Relaxed structures: Ima2 Ca2Al2O5(110) on Fm-3m MgS(100)

2 cells of Ca2Al2O5(110) on 6 of MgS(100), with [1-1-1] along [01-3]; the film is strained by +1.2% and −0.7% in the plane and −0.2% along its normal. The learned potential PET-MAD placed the film on the substrate, for up to three pairs of terminations. DFT then relaxed up to 6 Å on each side of the interface, with the rest of the substrate held and the rest of the film rigid, and the same atoms of each slab alone.

The interface (32 Al, 32 Ca, 42 Mg, 80 O and 42 S atoms), relaxed in r2SCAN+rVV10:
228
Lattice="3.6629 7.3259 0 -7.3259 7.3259 0 0 0 51.2" pbc="T T F"
S -1.833 5.491 6.749
S 1.83 5.491 6.749
S -5.496 9.153 6.749
S -1.833 9.153 6.749
S 1.83 9.153 6.749
S -1.833 12.816 6.749
Mg -0.003 3.662 6.932
Mg -3.666 7.325 6.932
Mg -0.003 7.325 6.932
Mg 3.66 7.325 6.932
Mg -3.666 10.988 6.932
Mg -0.003 10.988 6.932
S -0.001 3.66 9.44
Mg -1.832 5.494 9.36
Mg 1.831 5.494 9.36
S -3.664 7.323 9.44
S -0.001 7.323 9.44
S 3.662 7.323 9.44
Mg -5.495 9.156 9.36
Mg -1.832 9.156 9.36
Mg 1.831 9.156 9.36
S -3.664 10.986 9.44
S -0.001 10.986 9.44
Mg -1.832 12.819 9.36
Mg 0 0 12.004
S -1.831 1.832 12.004
Mg -3.663 3.663 12.004
Mg 0 3.663 12.004
S -5.494 5.494 12.004
S -1.831 5.494 12.004
S 1.832 5.494 12.004
Mg -3.663 7.326 12.004
Mg 0 7.326 12.004
S -5.494 9.157 12.004
S -1.832 9.157 12.004
Mg -3.663 10.989 12.004
S 0 0 14.594
Mg -1.831 1.832 14.594
S -3.663 3.663 14.594
S 0 3.663 14.594
Mg -5.494 5.494 14.594
Mg -1.831 5.494 14.594
Mg 1.832 5.494 14.594
S -3.663 7.326 14.594
S 0 7.326 14.594
Mg -5.494 9.157 14.594
Mg -1.832 9.157 14.594
S -3.663 10.989 14.594
Mg 0 0 17.184
S -1.831 1.832 17.184
Mg -3.663 3.663 17.184
Mg 0 3.663 17.184
S -5.494 5.494 17.184
S -1.831 5.494 17.184
S 1.832 5.494 17.184
Mg -3.663 7.326 17.184
Mg 0 7.326 17.184
S -5.494 9.157 17.184
S -1.832 9.157 17.184
Mg -3.663 10.989 17.184
S -0.023 3.685 19.73
Mg -1.872 5.46 19.721
S -3.66 10.983 19.739
Mg -1.823 1.825 19.797
S -3.655 3.67 19.838
Mg -5.495 5.502 19.823
Mg 1.862 5.523 19.802
S -7.322 7.326 19.802
S -3.644 7.303 19.771
S -0.035 7.301 19.771
Mg -5.523 9.126 19.832
Mg -1.814 9.178 19.817
Mg 0.098 3.675 22.173
Mg 0.041 7.352 22.244
Mg -3.688 10.981 22.206
Mg -3.687 7.405 22.257
S -1.817 1.86 22.376
S 1.791 5.463 22.365
S -1.877 9.104 22.404
S -5.487 9.187 22.426
S -5.457 5.494 22.458
Mg -0.125 10.85 22.637
S -1.788 5.509 22.657
Mg 3.602 7.236 22.692
O -3.568 3.661 24.639
O 3.539 7.195 24.628
Al -2.376 4.966 24.853
Ca -0.911 2.164 25.048
Ca -5.3 6.44 25.241
O -1.068 4.438 25.81
O -2.914 6.306 25.753
O -4.537 8.287 25.919
O 0.865 2.71 25.958
Al 2.604 6.664 26.005
O -1.749 8.827 25.974
Al -0.967 10.366 25.993
O 1.536 5.331 26.095
Ca -4.316 10.496 26.185
O -2.158 11.664 26.279
Ca -0.42 6.857 26.408
O 1.555 8.085 26.355
Al -3.091 7.895 26.849
Al 0.413 4.092 26.982
O -3.563 13.834 27.348
O 0.047 10.272 27.453
Ca -6.081 8.573 27.682
Ca -2.539 4.939 27.816
Al 1.335 9.074 27.836
Al -2.341 12.599 27.823
O -0.891 2.681 28.071
O -4.566 6.184 28.079
O 1.754 3.617 28.243
O -0.146 5.392 28.2
O -1.934 7.224 28.168
O -3.678 9.113 28.186
Ca 2.13 5.826 29.048
O 0.655 7.954 29.003
Ca -1.528 9.487 29.075
O -2.999 11.601 29.068
Al -0.768 6.571 29.523
Al -4.38 10.271 29.487
Ca 0.018 3.688 29.928
Ca -3.713 7.37 29.877
O -5.783 8.745 29.95
O -2.114 5.13 29.994
O 0.405 5.917 30.819
O -1.433 7.747 30.797
O -3.258 9.58 30.819
O -5.096 11.41 30.797
O 3.094 6.673 31.028
O -0.569 10.336 31.028
Al -3.246 4.458 31.131
Al -6.909 8.121 31.131
O -0.746 2.118 31.433
O -4.409 5.781 31.433
Ca 0.902 8.289 31.354
Ca -2.76 11.952 31.354
Al 1.752 5.427 32.018
Al -1.911 9.09 32.018
O -2.262 4.263 32.602
O -5.925 7.926 32.602
Ca -1.1 6.273 32.682
Ca -4.763 9.936 32.682
Al -0.938 3.099 32.904
Al -4.601 6.762 32.904
O 0.513 4.081 33.005
O -3.15 7.744 33.005
O 1.26 6.774 33.215
O -0.566 8.612 33.236
O -2.403 10.437 33.215
O -4.229 12.275 33.236
O -1.588 1.984 34.089
O -5.251 5.647 34.089
Ca 3.469 7.194 34.109
Ca -0.194 10.857 34.109
Al 0.598 7.936 34.537
Al -3.065 11.599 34.537
Ca 1.348 5.061 34.962
O -0.775 6.46 34.982
Ca -2.315 8.724 34.962
O -4.438 10.123 34.982
O -0.079 9.101 35.833
O -3.741 12.764 35.833
O 1.759 7.271 35.855
O -1.903 10.934 35.855
O -2.877 4.365 36.065
O -6.54 8.028 36.065
Al -1.891 5.812 36.167
Al -5.554 9.475 36.167
Ca -1.406 2.317 36.39
Ca -5.069 5.98 36.39
O 0.608 3.473 36.469
O -3.055 7.136 36.469
Al 3.107 6.781 37.054
Al -0.556 10.444 37.054
O -0.907 5.618 37.638
O -4.57 9.281 37.638
Ca 0.255 7.628 37.718
Ca -3.408 11.291 37.718
Al 0.416 4.454 37.94
Al -3.247 8.117 37.94
O 1.867 5.436 38.041
O -1.796 9.099 38.041
O 2.615 8.129 38.251
O 0.789 9.967 38.272
O -1.048 11.792 38.251
O -2.874 13.63 38.272
O -3.897 6.936 39.031
O -0.247 3.343 39.113
Ca -6.189 8.582 39.127
Ca -2.453 4.862 39.182
Al -1.747 1.934 39.591
Al -5.358 5.629 39.552
Ca 2.711 6.421 40.004
Ca -0.942 10.076 40.032
O 0.558 7.868 40.051
O -2.993 11.567 40.083
O -0.546 1.267 40.841
O -5.969 6.831 40.849
O -2.43 3.105 40.868
O -4.146 5.049 40.936
O -4.938 9.389 40.852
O -1.423 5.8 41.021
Ca -3.65 7.401 41.138
Al -4.146 10.875 41.203
Al -0.477 7.223 41.322
Ca -0.057 3.704 41.381
O 1.979 4.829 41.564
O -1.697 8.517 41.715
Al -6.559 8.063 42.096
Al -2.911 4.393 42.183
Ca -2.01 12.683 42.692
O 0.521 7.004 42.794
O -3.3 10.704 42.78
Ca 1.836 9.068 42.861
Al 1.922 5.881 43.026
O 3.381 6.807 42.968
O 0.422 2.171 43.058
Al -1.899 9.632 43.096
O -0.549 10.697 43.068
O -1.51 3.917 43.165
O -5.014 7.74 43.253
O -3.067 5.912 43.408
Al -3.53 7.412 43.974
Ca -5.199 10.167 44.087
Ca -0.767 5.569 44.201
O 1.405 4.917 44.368
O -2.5 8.659 44.478

The strained slab of Ima2 Ca2Al2O5(110) alone (32 Al, 32 Ca and 80 O atoms), relaxed in r2SCAN+rVV10:
144
Lattice="3.6629 7.3259 0 -7.3259 7.3259 0 0 0 33.6" pbc="T T F"
O -0.1 10.992 6.855
O -3.73 14.432 6.923
Ca -0.693 1.974 7.079
Ca -5.317 6.404 7.345
Al -2.552 4.728 7.368
O -1.053 4.274 7.939
O -2.874 6.242 8.021
O 0.886 2.653 8.216
O -4.581 8.187 8.192
O -1.846 8.824 8.242
Al -1.056 10.356 8.232
Al 2.611 6.63 8.266
O 1.491 5.322 8.354
O 1.583 8.109 8.529
Ca -4.302 10.44 8.474
O -2.215 11.684 8.54
Ca -0.423 6.851 8.634
Al -3.136 7.84 9.137
Al 0.39 4.035 9.23
O 0.031 10.278 9.652
O -3.625 13.821 9.687
Ca -6.107 8.522 9.943
Al 1.339 9.076 10.014
Al -2.364 12.606 10.087
Ca -2.553 4.914 10.179
O -0.913 2.708 10.329
O -0.193 5.367 10.424
O -4.566 6.157 10.375
O -1.954 7.205 10.431
O -3.708 9.084 10.445
O 1.737 3.6 10.497
O 0.643 7.952 11.198
Ca 2.108 5.81 11.3
Ca -1.538 9.482 11.317
O -2.999 11.568 11.32
Al -4.395 10.257 11.742
Al -0.768 6.573 11.768
Ca 0.016 3.676 12.189
Ca -3.722 7.375 12.16
O -5.792 8.742 12.209
O -2.101 5.131 12.287
O 0.397 5.908 13.073
O -1.441 7.738 13.051
O -3.266 9.571 13.073
O -5.104 11.401 13.051
O 3.086 6.664 13.282
O -0.577 10.327 13.282
Al -3.254 4.449 13.385
Al -6.917 8.112 13.385
Ca 0.895 8.28 13.607
Ca -2.768 11.943 13.607
O -0.754 2.109 13.686
O -4.417 5.772 13.686
Al 1.744 5.418 14.272
Al -1.919 9.081 14.272
O -2.27 4.255 14.855
Ca -1.108 6.265 14.936
O -5.933 7.917 14.855
Ca -4.771 9.928 14.936
Al -0.946 3.091 15.158
Al -4.609 6.754 15.158
O 0.505 4.072 15.259
O -3.158 7.735 15.259
O 1.252 6.766 15.468
O -0.574 8.604 15.489
O -2.411 10.428 15.468
O -4.237 12.267 15.489
O -1.596 1.975 16.342
O -5.259 5.638 16.342
Ca 3.461 7.186 16.363
Ca -0.202 10.849 16.363
Al 0.59 7.927 16.79
Al -3.073 11.59 16.79
Ca 1.34 5.053 17.215
O -0.783 6.451 17.236
Ca -2.323 8.716 17.215
O -4.446 10.114 17.236
O 1.751 7.263 18.109
O -0.086 9.093 18.087
O -1.912 10.926 18.109
O -3.749 12.755 18.087
O -2.885 4.356 18.318
O -6.548 8.019 18.318
Al -1.899 5.804 18.421
Al -5.562 9.467 18.421
Ca -1.414 2.309 18.643
Ca -5.077 5.972 18.643
O 0.6 3.464 18.723
O -3.063 7.127 18.723
Al 3.099 6.773 19.308
Al -0.564 10.435 19.308
O -0.915 5.609 19.891
O -4.578 9.272 19.891
Ca 0.247 7.619 19.972
Ca -3.416 11.282 19.972
Al 0.408 4.445 20.194
Al -3.255 8.108 20.194
O 1.859 5.427 20.295
O -1.804 9.09 20.295
O 2.607 8.12 20.505
O 0.781 9.958 20.525
O -1.056 11.783 20.505
O -2.882 13.621 20.525
O -3.905 6.928 21.284
O -0.255 3.334 21.367
Ca -2.461 4.854 21.435
Ca -6.197 8.573 21.381
Al -1.755 1.925 21.845
Al -5.366 5.62 21.806
Ca 2.703 6.412 22.257
O 0.55 7.859 22.305
Ca -0.95 10.068 22.285
O -3.001 11.558 22.337
O -0.554 1.258 23.095
O -2.438 3.096 23.121
O -5.977 6.822 23.102
O -4.946 9.38 23.106
O -4.154 5.04 23.19
O -1.432 5.791 23.274
Ca -3.658 7.393 23.391
Al -4.154 10.866 23.457
Ca -0.065 3.695 23.635
Al -0.485 7.215 23.575
O 1.971 4.82 23.817
O -1.705 8.509 23.969
Al -2.919 4.385 24.436
Al -6.567 8.055 24.35
Ca -2.018 12.674 24.945
O 0.513 6.995 25.047
O -3.308 10.695 25.034
Ca 1.828 9.059 25.115
O 3.372 6.799 25.222
O 0.414 2.162 25.312
Al 1.914 5.872 25.279
Al -1.907 9.623 25.349
O -0.557 10.688 25.321
O -1.518 3.908 25.419
O -5.022 7.731 25.506
O -3.076 5.903 25.661
Al -3.538 7.404 26.228
Ca -5.207 10.158 26.341
Ca -0.775 5.56 26.454
O 1.397 4.909 26.622
O -2.508 8.65 26.731
